Relaxed point defects in HgSe (P3221)

Each is one defect in a periodic cell, named by the atoms that it adds and removes. Nearby atoms may have rearranged, and its site needn't be the most stable one. Unless it was free, the lattice is the bulk crystal's, which may come from another functional.

As in place of one Se atom (AsHg27Se26, charge +3), relaxed in r2SCAN:
54
Lattice="6.6218 -3.8231 -9.8976 0 7.6462 -9.8976 6.6218 3.8231 9.8976" pbc="T T T"
Se 7.011 3.642 -18.103
Se 3.61 5.58 -15.153
Hg 7.988 3.699 -13.34
Se 7.639 1.874 -11.59
Se 5.735 5.701 -11.596
Se 10.153 5.748 -11.287
Hg 10.092 2.599 -10.093
Hg 5.888 2.82 -10.038
Hg 3.614 5.877 -10.048
Hg 7.543 -0.759 -9.857
Hg 8.148 6.5 -9.906
As 2.687 7.947 -8.744
Se 8.718 3.723 -8.264
Se 4.373 3.857 -8.294
Se 6.597 7.638 -8.245
Se 6.284 0.273 -7.923
Hg 6.028 5.116 -6.816
Hg 8.342 8.639 -6.753
Hg 1.273 4.949 -6.705
Hg 8.203 1.186 -6.552
Hg 10.288 4.671 -6.559
Hg 6.009 -2.156 -6.493
Hg 3.411 1.096 -6.319
Se 3.061 6.02 -5.295
Se 12.027 5.645 -5.023
Se 7.666 5.705 -4.95
Se 5.586 9.561 -4.901
Se 8.031 -1.805 -4.8
Se 9.867 1.879 -4.794
Se 5.253 1.979 -4.768
Se 1.07 1.924 -4.734
Hg 4.208 4.201 -3.858
Hg 10.326 -0.227 -3.375
Hg 5.685 7.527 -3.425
Hg 10.22 7.57 -3.438
Hg 7.803 3.79 -3.292
Hg 12.122 3.8 -3.306
Hg 5.615 0.17 -3.015
Se 5.308 5.597 -1.776
Se 8.015 9.303 -1.849
Se 9.911 5.748 -1.656
Se 7.594 1.968 -1.539
Se 11.998 2.001 -1.537
Se 2.85 1.691 -0.823
Hg 5.912 9.676 -0.22
Hg 10.181 2.957 -0.08
Hg 8.213 6.45 0.07
Hg 5.945 2.833 0.159
Se 6.44 7.463 1.557
Se 8.664 3.89 1.7
Se 4.378 3.926 1.805
Hg 3.556 1.521 3.332
Hg 5.931 4.903 3.541
Hg 7.869 3.802 6.757

As in place of one Se atom (AsHg27Se26, charge +2, atomic moments summing to 0.6 μB), relaxed in r2SCAN:
54
Lattice="6.6218 -3.8231 -9.8976 0 7.6462 -9.8976 6.6218 3.8231 9.8976" pbc="T T T"
Se 6.909 3.505 -17.862
Se 7.99 5.814 -14.589
Hg 7.897 3.743 -13.176
Hg 3.653 3.943 -13.188
Se 5.55 5.8 -11.606
Se 7.573 1.902 -11.491
Se 10.17 5.794 -11.268
Hg 8.012 -0.999 -9.993
Hg 5.798 2.896 -10.002
Hg 3.588 6.338 -9.979
Hg 10.3 2.583 -9.848
Hg 8.283 6.561 -9.776
As 2.408 8.137 -8.545
Se 4.268 4.012 -8.329
Se 6.521 0.028 -8.17
Se 8.72 3.72 -8.222
Se 6.62 7.646 -8.249
Hg 8.336 8.667 -6.745
Hg 3.664 1.135 -6.587
Hg 5.878 5.011 -6.65
Hg 8.138 1.132 -6.548
Hg 1.291 4.846 -6.549
Hg 5.976 -2.092 -6.428
Hg 10.21 4.685 -6.443
Hg 3.562 8.95 -6.383
Se 3.565 -1.99 -5.24
Se 3.127 5.765 -5.063
Se 5.418 1.985 -4.976
Se 7.624 5.714 -4.962
Se 12.016 5.673 -4.989
Se 9.916 1.838 -4.901
Se 5.569 9.523 -4.862
Hg 3.381 3.878 -3.399
Hg 10.298 -0.127 -3.304
Hg 7.712 3.82 -3.307
Hg 12.247 3.805 -3.309
Hg 5.599 7.53 -3.335
Hg 5.597 0.154 -3.234
Se 8.02 9.465 -1.829
Se 3.194 2.009 -1.714
Se 5.397 5.667 -1.659
Se 9.896 5.801 -1.682
Se 7.671 1.936 -1.641
Se 12.136 1.958 -1.591
Hg 10.33 2.978 -0.167
Hg 5.944 9.682 -0.196
Hg 5.942 2.746 -0.001
Hg 8.106 6.438 -0.023
Se 4.343 3.779 1.646
Se 8.776 3.885 1.587
Se 6.457 7.498 1.59
Hg 5.877 4.849 3.33
Se 7.65 5.693 4.908
Hg 7.887 3.881 6.64

One Se vacancy (Hg30Se29), relaxed in HSE06+D3(BJ):
59
Lattice="-8.4628 7.329 0 -14.8099 3.6645 -9.6687 -14.8099 3.6645 9.6687" pbc="T T T"
Se -19.209 7.383 -7.986
Hg -15.513 4.745 -6.47
Hg -17.555 8.489 -6.462
Hg -21.881 8.331 -6.323
Se -13.568 5.406 -5.066
Se -20.066 9.235 -4.872
Se -17.961 5.55 -4.811
Se -22.256 5.568 -4.802
Se -24.329 9.18 -4.754
Hg -13.454 3.625 -3.277
Hg -9.346 3.67 -3.304
Hg -19.765 7.325 -3.25
Hg -15.599 7.303 -3.226
Hg -26.192 10.945 -3.205
Hg -24.159 7.278 -3.09
Se -5.268 1.724 -1.563
Se -20.069 5.423 -1.63
Se -15.79 5.372 -1.631
Se -11.607 5.403 -1.608
Se -22.153 9.079 -1.606
Se -17.927 9.119 -1.623
Se -26.437 9.057 -1.537
Se -32.955 12.858 -1.331
Hg -21.895 6.159 -0.063
Hg -28.268 9.933 -0.093
Hg -7.065 2.513 0.018
Hg -17.598 6.149 -0.029
Hg -13.404 6.165 0.003
Hg -9.247 6.198 -0.001
Hg -23.925 9.836 0.013
Hg -19.754 9.833 -0.022
Hg -32.532 9.908 -0.013
Hg -26.338 6.52 0.508
Se -12.811 3.667 1.63
Se -8.604 3.694 1.639
Se -19.157 7.327 1.574
Se -14.95 7.306 1.647
Se -10.781 7.325 1.643
Se -25.528 10.946 1.604
Se -29.75 10.972 1.621
Se -23.283 7.349 1.659
Hg -26.271 8.152 2.715
Hg -17.629 8.441 3.219
Hg -13.408 8.487 3.244
Hg -28.183 12.138 3.205
Hg -15.539 4.734 3.263
Hg -11.287 4.805 3.273
Hg -21.779 8.478 3.292
Se -24.492 9.12 4.654
Se -22.137 5.548 4.833
Se -17.981 5.577 4.841
Se -13.776 5.528 4.866
Se -20.051 9.255 4.92
Hg -26.146 10.879 6.315
Hg -13.507 3.621 6.487
Hg -15.68 7.325 6.484
Hg -19.803 7.384 6.593
Se -15.913 5.42 8.1
Se -22.046 9.217 8.319

As in place of one Se atom (AsHg72Se71, charge -1), relaxed in r2SCAN+rVV10:
144
Lattice="6.4478 -11.1679 9.7935 -12.8956 0 9.7935 -8.5971 -14.8906 0" pbc="T T T"
Hg -4.982 -8.631 0.009
Hg -0.684 -1.184 0.013
Hg -7.178 -12.695 0.227
As -6.574 -14.921 1.65
Se -4.39 -11.134 1.614
Se -2.229 -7.433 1.637
Se -0.106 -3.754 1.633
Hg -7.146 -17.226 3.121
Hg -4.952 -13.807 3.224
Hg -9.28 -13.705 3.248
Hg -7.119 -10.029 3.25
Hg -2.808 -10.019 3.244
Hg -0.65 -6.276 3.249
Hg -4.959 -6.29 3.25
Hg -2.82 -2.56 3.253
Se -9.632 -16.673 4.877
Se -5.352 -16.693 4.901
Se -11.801 -12.944 4.9
Se -7.534 -12.923 4.914
Se -3.194 -12.945 4.882
Se -9.663 -9.206 4.92
Se -5.357 -9.234 4.882
Se -1.051 -9.24 4.892
Se -7.495 -5.506 4.898
Se -3.194 -5.508 4.89
Se 1.122 -5.495 4.884
Se -5.33 -1.786 4.878
Hg -9.387 -18.606 6.502
Hg -5.145 -18.622 6.523
Hg -11.563 -14.877 6.523
Hg -7.262 -14.89 6.497
Hg -2.998 -14.883 6.502
Hg -13.732 -11.155 6.536
Hg -9.404 -11.169 6.516
Hg -5.107 -11.187 6.484
Hg -0.834 -11.175 6.517
Hg -11.56 -7.437 6.53
Hg -7.266 -7.442 6.521
Hg -2.97 -7.441 6.514
Hg 1.325 -7.424 6.516
Hg -5.13 -3.7 6.531
Hg -15.903 -14.873 6.562
Hg -9.405 -3.689 6.567
Se -11.78 -16.819 8.139
Se -7.484 -16.81 8.15
Se -3.185 -16.803 8.149
Se -5.341 -13.092 8.148
Se -3.191 -9.371 8.145
Se 1.108 -9.361 8.141
Se -13.949 -5.661 8.132
Se -1.034 -5.641 8.143
Se -11.829 -1.958 8.132
Se -5.333 -20.549 8.166
Se -18.261 -13.08 8.158
Se -13.946 -13.09 8.165
Se -9.655 -13.087 8.168
Se -1.032 -13.091 8.168
Se -16.087 -9.362 8.152
Se -11.799 -9.37 8.163
Se -7.49 -9.37 8.156
Se -9.649 -5.648 8.164
Se -5.344 -5.644 8.151
Se -7.491 -1.937 8.164
Hg -4.973 -23.491 9.791
Hg -11.407 -19.754 9.775
Hg -7.109 -19.761 9.793
Hg -2.812 -19.788 9.805
Hg -17.854 -15.971 9.821
Hg -13.564 -16.041 9.769
Hg -9.264 -16.029 9.776
Hg -4.961 -16.027 9.781
Hg -0.68 -16.043 9.777
Hg -15.765 -12.323 9.763
Hg -11.435 -12.307 9.795
Hg -7.124 -12.311 9.773
Hg -2.816 -12.312 9.788
Hg 1.473 -12.314 9.778
Hg -13.583 -8.591 9.786
Hg -9.271 -8.592 9.785
Hg -4.964 -8.598 9.783
Hg -0.665 -8.588 9.78
Hg -11.423 -4.859 9.792
Hg -7.108 -4.872 9.799
Se -6.52 -22.331 11.431
Se -2.266 -22.282 11.417
Se -12.973 -18.612 11.407
Se -8.669 -18.605 11.42
Se -4.375 -18.591 11.414
Se -0.083 -18.593 11.418
Se -15.109 -14.894 11.419
Se -10.831 -14.89 11.411
Se -6.522 -14.88 11.417
Se -2.224 -14.881 11.422
Se 2.076 -14.886 11.411
Se -12.98 -11.155 11.441
Se -8.674 -11.161 11.418
Se -4.375 -11.166 11.424
Se -0.074 -11.156 11.418
Se 4.203 -11.164 11.425
Se -6.518 -7.456 11.425
Se -10.821 -7.449 11.432
Se -2.224 -7.44 11.414
Se -8.672 -3.758 11.448
Hg -4.932 -21.185 13.038
Hg -9.267 -13.749 13.042
Hg -9.25 -6.27 13.043
Hg -7.125 -24.903 13.066
Hg -13.561 -21.194 13.059
Hg -9.268 -21.191 13.059
Hg -15.722 -17.476 13.073
Hg -11.42 -17.47 13.05
Hg -7.109 -17.462 13.057
Hg -2.812 -17.461 13.055
Hg -13.565 -13.744 13.06
Hg -4.967 -13.746 13.066
Hg -0.656 -13.744 13.052
Hg -11.402 -10.012 13.062
Hg -7.108 -10.031 13.061
Hg -2.809 -10.032 13.06
Se -9.636 -24.135 14.687
Se -16.073 -20.424 14.703
Se -11.786 -20.399 14.678
Se -7.5 -20.401 14.689
Se -13.939 -16.696 14.692
Se -9.65 -16.676 14.672
Se -5.345 -16.671 14.689
Se -11.793 -12.959 14.688
Se -7.503 -12.953 14.67
Se -3.192 -12.959 14.691
Se -9.629 -9.231 14.693
Se -5.337 -9.244 14.69
Hg -11.612 -22.316 16.336
Hg -13.731 -18.622 16.333
Hg -9.413 -18.591 16.323
Hg -11.573 -14.885 16.323
Hg -7.242 -14.856 16.339
Hg -9.407 -11.157 16.326
Hg -15.822 -22.334 16.358
Hg -5.093 -11.146 16.358
Se -11.79 -16.819 17.946
Se -9.645 -13.099 17.941
Se -13.924 -20.556 17.96
Se -7.479 -9.387 17.972
Hg -9.255 -16.043 19.579

Si in place of one Se atom (Hg27Se26Si, charge -2), relaxed in r2SCAN+rVV10:
54
Lattice="6.4478 -3.7226 -9.7935 0 7.4453 -9.7935 6.4478 3.7226 9.7935" pbc="T T T"
Hg 5.741 4.933 -16.333
Se 5.435 1.952 -14.721
Hg 7.985 3.688 -13.175
Hg 6.008 0.043 -13.05
Se 5.483 5.436 -11.458
Se 9.715 5.505 -11.457
Se 7.595 1.797 -11.437
Hg 5.791 2.501 -9.775
Hg 7.892 6.2 -9.808
Hg 3.696 6.326 -9.814
Hg 7.49 -1.971 -9.494
Se 6.297 0.116 -8.179
Se 4.201 3.704 -8.175
Se 8.524 3.736 -8.221
Si 2.275 7.479 -8.21
Se 6.402 7.474 -8.182
Se 10.616 7.458 -8.187
Hg 1.19 5.653 -6.917
Hg 3.8 1.16 -6.666
Hg 3.707 8.619 -6.586
Hg 7.891 1.131 -6.475
Hg 10.073 4.85 -6.522
Hg 5.714 4.885 -6.49
Hg 7.941 8.63 -6.503
Se 7.543 -1.726 -4.916
Se 5.435 1.947 -4.851
Se 9.73 1.966 -4.897
Se 3.252 5.665 -4.905
Se 7.575 5.667 -4.912
Se 3.267 -1.756 -4.839
Se 1.145 1.954 -4.822
Hg 10.002 -0.015 -3.316
Hg 3.443 3.722 -3.309
Hg 7.827 3.722 -3.281
Hg 5.623 7.431 -3.313
Hg 5.627 -0.018 -3.244
Hg 9.985 7.45 -3.24
Hg 1.436 0.039 -3.144
Se 5.464 5.491 -1.66
Se 7.57 1.791 -1.631
Se 11.85 1.824 -1.613
Se 3.227 1.865 -1.613
Se 9.721 5.504 -1.622
Se 7.528 9.181 -1.616
Hg 5.614 2.473 -0.103
Hg 9.979 2.514 -0.021
Hg 7.849 6.242 -0.027
Hg 5.716 9.861 0.042
Hg 3.75 6.204 0.098
Se 8.497 3.737 1.645
Se 4.224 3.768 1.619
Se 6.297 7.339 1.667
Hg 5.826 4.903 3.28
Se 5.456 2.006 4.943

Si in place of one Se atom (Hg27Se26Si), loosely relaxed in r2SCAN+rVV10:
54
Lattice="6.4478 -3.7226 -9.7935 0 7.4453 -9.7935 6.4478 3.7226 9.7935" pbc="T T T"
Hg 5.734 4.682 -16.302
Se 5.375 1.936 -14.698
Hg 7.768 3.735 -13.097
Hg 5.893 0.052 -13.006
Hg 3.647 3.701 -13.019
Se 7.63 1.738 -11.489
Se 9.662 5.492 -11.482
Se 5.46 5.316 -11.398
Hg 10.041 2.639 -9.856
Hg 12.107 6.18 -9.896
Hg 5.792 2.414 -9.836
Hg 7.85 6.209 -9.831
Hg 3.457 5.862 -9.485
Hg 6.99 -1.979 -9.405
Se 8.47 3.77 -8.219
Se 10.598 7.405 -8.236
Se 6.382 7.472 -8.184
Se 4.273 3.652 -8.147
Se 6.138 0.215 -8.048
Hg 7.946 1.091 -6.536
Hg 1.582 4.787 -6.499
Hg 10.048 4.828 -6.522
Hg 5.764 5.013 -6.537
Hg 7.947 8.581 -6.499
Hg 3.779 0.97 -6.441
Se 7.653 -1.927 -5.114
Se 3.299 5.776 -4.978
Se 3.288 -1.8 -4.864
Se 9.668 1.954 -4.899
Se 7.588 5.691 -4.864
Se 1.174 2.029 -4.727
Se 5.336 1.909 -4.638
Hg 9.91 -0.114 -3.428
Hg 5.7 7.528 -3.432
Hg 7.818 3.719 -3.273
Hg 3.995 3.844 -3.289
Hg 5.333 0.039 -2.86
Se 11.672 1.808 -1.667
Se 5.412 5.637 -1.696
Se 7.489 9.147 -1.707
Se 7.558 1.818 -1.586
Se 9.729 5.463 -1.598
Se 3.44 1.653 -1.421
Hg 9.865 2.549 -0.02
Hg 5.864 2.749 0.053
Hg 8.02 6.272 0.078
Si 2.723 0.725 0.646
Se 4.327 4.073 1.569
Se 6.434 7.505 1.621
Se 8.486 3.769 1.732
Hg 3.683 1.379 2.839
Hg 5.851 5.002 3.391
Se 5.346 2.044 4.78
Hg 7.821 3.716 6.584

Si in place of one Se atom (Hg27Se26Si, charge +2), loosely relaxed in r2SCAN+rVV10:
54
Lattice="6.4478 -3.7226 -9.7935 0 7.4453 -9.7935 6.4478 3.7226 9.7935" pbc="T T T"
Hg 5.723 4.755 -16.279
Se 5.397 1.948 -14.659
Se 7.567 5.555 -14.714
Hg 7.823 3.574 -13.076
Hg 3.583 3.785 -12.941
Se 9.756 5.506 -11.488
Se 7.628 1.617 -11.446
Se 5.584 5.324 -11.425
Hg 9.925 2.515 -9.935
Hg 7.873 6.162 -9.86
Hg 11.932 6.165 -9.856
Hg 5.838 2.45 -9.835
Hg 3.934 6.03 -9.152
Hg 7.447 -1.745 -9.062
Se 8.529 3.742 -8.213
Se 6.418 7.424 -8.17
Se 4.376 3.664 -8.09
Se 10.549 7.47 -8.132
Se 6.183 0.183 -7.981
Hg 7.924 1.255 -6.493
Hg 1.37 4.792 -6.511
Hg 10.066 4.904 -6.525
Hg 8.001 8.606 -6.529
Hg 3.568 1.023 -6.422
Hg 5.968 4.733 -6.418
Se 3.204 5.822 -5.102
Se 1.046 2.092 -4.978
Se 9.751 1.987 -4.901
Se 3.276 -1.752 -4.802
Se 5.346 1.88 -4.792
Se 7.648 5.689 -4.806
Hg 3.967 3.832 -3.568
Hg 5.46 7.338 -3.365
Hg 10.048 0.138 -3.162
Hg 12.118 3.721 -3.24
Hg 7.874 3.751 -3.181
Hg 5.481 0.014 -2.972
Se 3.529 1.6 -1.716
Se 5.327 5.422 -1.696
Se 7.619 1.777 -1.625
Se 11.82 1.819 -1.577
Se 9.762 5.544 -1.547
Se 7.71 9.755 -1.416
Si 2.411 0.267 -0.24
Hg 9.962 2.562 -0.004
Hg 5.726 2.244 0.078
Hg 8.011 6.331 0.062
Se 6.301 7.515 1.477
Se 4.162 3.679 1.572
Se 8.436 3.739 1.654
Hg 5.695 5.032 3.161
Hg 3.346 2.096 3.551
Se 5.605 1.926 4.972
Hg 7.57 3.662 6.172

Si in place of one Se atom (Hg27Se26Si, charge -1, atomic moments summing to 0.7 μB), loosely relaxed in r2SCAN+rVV10:
54
Lattice="6.4478 -3.7226 -9.7935 0 7.4453 -9.7935 6.4478 3.7226 9.7935" pbc="T T T"
Hg 5.722 4.905 -16.301
Se 5.467 1.918 -14.731
Hg 7.898 3.688 -13.116
Hg 5.93 0.007 -13.038
Se 9.705 5.481 -11.467
Se 7.576 1.755 -11.434
Se 5.479 5.417 -11.447
Hg 5.794 2.493 -9.77
Hg 3.675 6.188 -9.763
Hg 7.9 6.206 -9.817
Hg 12.149 6.16 -9.79
Hg 7.557 -1.964 -9.473
Se 6.318 0.095 -8.17
Se 8.531 3.74 -8.22
Se 10.621 7.443 -8.18
Si 2.296 7.454 -8.2
Se 6.405 7.461 -8.183
Se 4.214 3.659 -8.141
Hg 1.269 5.576 -6.837
Hg 3.723 1.141 -6.575
Hg 7.949 1.106 -6.513
Hg 10.084 4.832 -6.516
Hg 5.764 4.866 -6.512
Hg 7.931 8.621 -6.498
Se 7.53 -1.752 -4.9
Se 9.732 1.947 -4.888
Se 1.124 1.984 -4.857
Se 3.265 5.724 -4.907
Se 7.583 5.656 -4.903
Se 3.255 -1.764 -4.838
Se 5.377 1.956 -4.792
Hg 5.611 7.44 -3.366
Hg 10.001 -0.04 -3.32
Hg 3.465 3.723 -3.298
Hg 7.824 3.71 -3.279
Hg 1.405 0.042 -3.208
Hg 5.609 -0.016 -3.2
Hg 9.961 7.452 -3.236
Se 5.41 5.496 -1.722
Se 3.222 1.808 -1.587
Se 7.585 1.785 -1.624
Se 11.872 1.786 -1.588
Se 9.74 5.484 -1.646
Se 7.515 9.198 -1.648
Hg 5.67 2.496 -0.075
Hg 9.994 2.5 -0.011
Hg 3.7 6.221 0.032
Hg 7.915 6.242 -0.032
Se 8.496 3.726 1.646
Se 4.224 3.808 1.576
Se 6.352 7.381 1.606
Hg 3.7 1.239 3.176
Hg 5.813 4.922 3.256
Se 5.455 2.031 4.921

Si in place of one Se atom (Hg27Se26Si, charge +1, atomic moments summing to 0.6 μB), loosely relaxed in r2SCAN+rVV10:
54
Lattice="6.4478 -3.7226 -9.7935 0 7.4453 -9.7935 6.4478 3.7226 9.7935" pbc="T T T"
Hg 5.659 4.753 -16.24
Se 5.407 1.917 -14.715
Hg 7.837 3.767 -13.095
Hg 5.819 0.031 -13.017
Hg 3.644 3.681 -13.035
Se 7.641 1.739 -11.527
Se 9.692 5.488 -11.475
Se 5.474 5.332 -11.408
Hg 5.842 2.449 -9.862
Hg 9.964 2.503 -9.883
Hg 7.85 6.192 -9.846
Hg 12.152 6.214 -9.843
Hg 3.52 5.808 -9.464
Hg 7.047 -1.866 -9.25
Se 8.491 3.751 -8.223
Se 10.595 7.408 -8.223
Se 6.379 7.472 -8.185
Se 4.308 3.607 -8.137
Se 6.119 0.256 -8.007
Hg 1.522 4.777 -6.564
Hg 5.823 5.063 -6.623
Hg 7.94 1.138 -6.504
Hg 10.073 4.828 -6.541
Hg 7.927 8.592 -6.476
Hg 3.666 1.02 -6.429
Se 3.244 5.944 -5.174
Se 7.686 -1.909 -5.148
Se 3.314 -1.813 -4.866
Se 9.703 1.96 -4.883
Se 7.593 5.704 -4.865
Se 1.159 2.017 -4.778
Se 5.325 1.854 -4.659
Hg 4.303 4.043 -3.709
Hg 9.925 -0.079 -3.376
Hg 7.9 3.732 -3.273
Hg 5.781 7.552 -3.313
Hg 5.163 0.132 -2.705
Se 5.377 5.543 -1.717
Se 7.546 9.203 -1.655
Se 7.56 1.808 -1.614
Se 11.761 1.793 -1.636
Se 9.757 5.446 -1.619
Se 3.356 1.735 -1.338
Hg 9.896 2.481 -0.021
Hg 5.876 2.738 0.026
Hg 8.039 6.219 0.062
Si 2.738 0.669 0.604
Se 4.278 3.931 1.599
Se 6.398 7.433 1.561
Se 8.474 3.731 1.691
Hg 3.619 1.327 2.937
Hg 5.815 4.973 3.359
Se 5.382 2.006 4.821
Hg 7.726 3.727 6.55

P in place of one Se atom (Hg72PSe71, charge -1), relaxed in r2SCAN+rVV10:
144
Lattice="6.4478 -11.1679 9.7935 -12.8956 0 9.7935 -8.5971 -14.8906 0" pbc="T T T"
Hg -4.983 -8.631 0.013
Hg -0.676 -1.191 0.024
Hg -7.183 -12.8 0.296
P -6.481 -14.912 1.646
Se -4.392 -11.142 1.61
Se -2.226 -7.43 1.639
Se -0.1 -3.74 1.642
Hg -7.151 -17.081 3.032
Hg -4.96 -13.829 3.199
Hg -9.269 -13.711 3.245
Hg -7.116 -10.044 3.247
Hg -2.813 -10.031 3.247
Hg -0.648 -6.267 3.246
Hg -4.959 -6.292 3.256
Hg -2.816 -2.565 3.258
Se -9.626 -16.666 4.871
Se -5.361 -16.689 4.891
Se -3.221 -12.964 4.861
Se -11.8 -12.947 4.898
Se -7.515 -12.935 4.9
Se -9.658 -9.213 4.918
Se -5.361 -9.237 4.882
Se -1.055 -9.243 4.889
Se -7.497 -5.507 4.903
Se -3.196 -5.508 4.896
Se 1.125 -5.488 4.882
Se -5.343 -1.784 4.894
Hg -9.369 -18.603 6.492
Hg -5.166 -18.626 6.503
Hg -11.557 -14.882 6.518
Hg -7.242 -14.901 6.489
Hg -3.02 -14.899 6.486
Hg -13.73 -11.156 6.536
Hg -9.399 -11.175 6.512
Hg -5.117 -11.187 6.486
Hg -0.84 -11.175 6.517
Hg -11.558 -7.436 6.533
Hg -7.27 -7.442 6.526
Hg -2.971 -7.439 6.521
Hg 1.326 -7.417 6.514
Hg -5.137 -3.702 6.538
Hg -15.922 -14.864 6.582
Hg -9.416 -3.69 6.572
Se -11.777 -16.822 8.139
Se -3.188 -16.809 8.148
Se -5.34 -13.092 8.149
Se -3.193 -9.37 8.149
Se 1.106 -9.356 8.136
Se -13.947 -5.658 8.138
Se -1.032 -5.634 8.14
Se -5.333 -20.542 8.16
Se -7.481 -16.811 8.152
Se -18.271 -13.088 8.179
Se -13.941 -13.09 8.166
Se -9.648 -13.092 8.164
Se -1.043 -13.093 8.159
Se -16.086 -9.362 8.159
Se -11.796 -9.369 8.166
Se -7.49 -9.37 8.161
Se -9.653 -5.646 8.172
Se -5.351 -5.639 8.162
Se -11.813 -1.953 8.152
Se -7.518 -1.925 8.192
Hg -4.97 -23.492 9.792
Hg -7.107 -19.757 9.79
Hg -2.814 -19.788 9.802
Hg -11.404 -19.749 9.775
Hg -13.555 -16.042 9.77
Hg -9.26 -16.027 9.778
Hg -4.962 -16.03 9.78
Hg -0.683 -16.046 9.778
Hg -15.76 -12.325 9.76
Hg -11.426 -12.304 9.792
Hg -7.121 -12.312 9.777
Hg -2.819 -12.314 9.788
Hg 1.47 -12.314 9.78
Hg -13.577 -8.588 9.79
Hg -9.27 -8.59 9.791
Hg -4.965 -8.595 9.788
Hg -0.663 -8.581 9.777
Hg -15.695 -4.868 9.796
Hg -7.118 -4.862 9.805
Hg -11.421 -4.846 9.8
Hg -17.863 -15.956 9.853
Se -6.519 -22.332 11.428
Se -2.252 -22.299 11.407
Se -12.97 -18.616 11.414
Se -8.666 -18.605 11.421
Se -4.372 -18.599 11.418
Se -0.083 -18.595 11.423
Se -15.094 -14.894 11.423
Se -10.823 -14.888 11.417
Se -6.519 -14.882 11.42
Se -2.225 -14.883 11.424
Se 2.075 -14.884 11.418
Se -12.97 -11.155 11.442
Se -8.67 -11.164 11.423
Se -4.374 -11.166 11.428
Se -0.077 -11.155 11.418
Se 4.213 -11.166 11.428
Se -6.518 -7.453 11.432
Se -10.818 -7.448 11.439
Se -2.222 -7.438 11.415
Se -8.68 -3.752 11.46
Hg -4.926 -21.193 13.036
Hg -7.128 -24.905 13.068
Hg -13.559 -21.2 13.071
Hg -9.268 -21.193 13.064
Hg -15.727 -17.474 13.087
Hg -11.418 -17.473 13.055
Hg -7.107 -17.463 13.058
Hg -2.81 -17.464 13.057
Hg -9.258 -13.751 13.05
Hg -13.554 -13.744 13.065
Hg -4.965 -13.745 13.068
Hg -0.661 -13.743 13.057
Hg -11.394 -10.013 13.066
Hg -7.107 -10.031 13.066
Hg -2.812 -10.029 13.068
Hg -9.25 -6.27 13.053
Se -9.642 -24.133 14.697
Se -16.071 -20.427 14.713
Se -11.785 -20.411 14.693
Se -7.498 -20.401 14.689
Se -13.937 -16.697 14.698
Se -9.648 -16.678 14.677
Se -5.342 -16.672 14.691
Se -11.79 -12.958 14.697
Se -7.496 -12.951 14.68
Se -3.193 -12.959 14.696
Se -9.624 -9.23 14.699
Se -5.336 -9.246 14.697
Hg -13.729 -18.623 16.339
Hg -9.41 -18.592 16.329
Hg -11.571 -14.886 16.33
Hg -7.24 -14.855 16.347
Hg -9.399 -11.153 16.336
Hg -15.81 -22.335 16.373
Hg -11.628 -22.318 16.365
Hg -5.086 -11.144 16.371
Se -9.643 -13.097 17.949
Se -13.92 -20.558 17.965
Se -11.788 -16.82 17.951
Se -7.469 -9.393 17.984

Sn in place of one Se atom (Hg27Se26Sn, charge -2), loosely relaxed in r2SCAN+rVV10:
54
Lattice="6.4478 -3.7226 -9.7935 0 7.4453 -9.7935 6.4478 3.7226 9.7935" pbc="T T T"
Hg 5.778 4.946 -16.352
Se 5.4 1.967 -14.7
Hg 7.999 3.722 -13.137
Hg 5.915 0.048 -13.049
Se 5.628 5.354 -11.567
Se 9.74 5.516 -11.453
Se 7.582 1.791 -11.433
Hg 3.83 6.282 -9.96
Hg 5.782 2.506 -9.766
Hg 7.92 6.223 -9.8
Hg 7.485 -1.783 -9.629
Se 6.241 0.136 -8.155
Se 4.188 3.717 -8.168
Se 8.507 3.748 -8.221
Sn 2.179 7.414 -8.225
Se 6.408 7.474 -8.172
Se 10.623 7.468 -8.181
Hg 3.77 1.211 -6.681
Hg 1.216 5.379 -6.698
Hg 7.845 1.202 -6.487
Hg 5.709 4.899 -6.489
Hg 10.043 4.871 -6.516
Hg 7.962 8.627 -6.497
Hg 3.805 8.654 -6.507
Se 7.606 -1.721 -4.954
Se 9.709 1.974 -4.908
Se 3.27 5.67 -4.864
Se 7.569 5.674 -4.904
Se 3.286 -1.744 -4.834
Se 1.113 1.972 -4.831
Se 5.419 1.958 -4.846
Hg 5.713 -0.05 -3.305
Hg 10.003 -0.02 -3.34
Hg 3.459 3.709 -3.297
Hg 7.829 3.721 -3.276
Hg 1.418 0.025 -3.184
Hg 5.695 7.464 -3.245
Hg 9.971 7.469 -3.221
Se 11.78 1.82 -1.651
Se 5.447 5.473 -1.661
Se 3.224 1.836 -1.634
Se 7.548 1.783 -1.629
Se 9.71 5.512 -1.615
Se 7.547 9.186 -1.608
Hg 5.592 2.456 -0.096
Hg 9.943 2.502 -0.013
Hg 7.81 6.192 -0.029
Hg 3.705 6.155 0.102
Hg 5.751 9.875 0.069
Se 4.188 3.752 1.616
Se 6.24 7.324 1.627
Se 8.469 3.734 1.656
Hg 5.794 4.924 3.26
Se 5.552 2.055 5.022
